Relaxed structures: Pm-3m MgAg(110) on P4/mmm TiAl(101)

9 cells of MgAg(110) on 10 of TiAl(101), with [2-21] along [10-1]; the film is strained by +0.7% and +0.2% in the plane and −0.2% along its normal. The learned potential PET-MAD placed the film on the substrate, for up to three pairs of terminations. DFT then relaxed up to 6 Å on each side of the interface, with the rest of the substrate held and the rest of the film rigid, and the same atoms of each slab alone.

The strained slab of Pm-3m MgAg(110) alone (45 Ag and 45 Mg atoms), relaxed in r2SCAN+rVV10:
90
Lattice="0 9.873 0 -14.031 0 0 0 0 22.4" pbc="T T F"
Mg -0.976 0.893 6.455
Mg -4.094 1.99 6.454
Mg -7.211 3.089 6.454
Mg -10.331 4.183 6.455
Mg -13.448 5.282 6.455
Mg -2.534 6.378 6.454
Mg -5.654 7.475 6.456
Mg -8.771 8.572 6.454
Mg -11.888 9.67 6.455
Ag -6.434 0.346 6.678
Ag -9.547 1.441 6.678
Ag -12.67 2.539 6.678
Ag -1.756 3.636 6.678
Ag -4.871 4.732 6.678
Ag -7.994 5.83 6.678
Ag -11.108 6.926 6.678
Ag -0.196 8.024 6.678
Ag -3.314 9.12 6.678
Ag -13.449 0.341 8.848
Ag -2.537 1.438 8.848
Ag -5.654 2.534 8.848
Ag -8.772 3.632 8.847
Ag -11.891 4.728 8.848
Ag -0.978 5.826 8.848
Ag -4.095 6.923 8.848
Ag -7.214 8.02 8.848
Ag -10.331 9.116 8.848
Mg -7.993 0.889 8.915
Mg -11.111 1.986 8.913
Mg -0.199 3.083 8.914
Mg -3.316 4.18 8.914
Mg -6.434 5.278 8.913
Mg -9.552 6.374 8.915
Mg -12.67 7.471 8.914
Mg -1.757 8.569 8.914
Mg -4.875 9.665 8.914
Ag -6.435 0.339 11.206
Mg -0.978 0.888 11.206
Ag -9.553 1.436 11.206
Mg -4.096 1.985 11.206
Ag -12.671 2.533 11.206
Mg -7.214 3.082 11.206
Ag -1.758 3.63 11.206
Mg -10.332 4.179 11.206
Ag -4.876 4.727 11.206
Mg -13.45 5.276 11.206
Ag -7.994 5.824 11.206
Mg -2.537 6.373 11.206
Ag -11.112 6.921 11.206
Mg -5.655 7.47 11.206
Ag -0.199 8.018 11.206
Mg -8.773 8.567 11.206
Ag -3.317 9.115 11.206
Mg -11.891 9.664 11.206
Ag -13.452 0.339 13.538
Mg -7.994 0.886 13.463
Ag -2.539 1.435 13.538
Mg -11.112 1.983 13.463
Ag -5.657 2.533 13.538
Mg -0.199 3.08 13.463
Ag -8.775 3.63 13.538
Mg -3.317 4.177 13.463
Ag -11.893 4.726 13.538
Mg -6.435 5.274 13.463
Ag -0.98 5.824 13.538
Mg -9.553 6.371 13.463
Ag -4.098 6.92 13.538
Mg -12.671 7.468 13.463
Ag -7.216 8.018 13.538
Mg -1.758 8.565 13.463
Ag -10.334 9.114 13.538
Mg -4.876 9.662 13.463
Ag -6.432 0.345 15.669
Ag -9.55 1.442 15.669
Ag -12.668 2.539 15.669
Ag -1.755 3.636 15.669
Ag -4.873 4.733 15.669
Ag -7.991 5.83 15.669
Ag -11.109 6.927 15.669
Ag -0.196 8.024 15.669
Ag -3.314 9.121 15.669
Mg -0.976 0.892 15.882
Mg -4.094 1.989 15.882
Mg -7.212 3.086 15.882
Mg -10.33 4.183 15.882
Mg -13.448 5.28 15.882
Mg -2.535 6.377 15.882
Mg -5.653 7.474 15.882
Mg -8.771 8.571 15.882
Mg -11.889 9.668 15.882
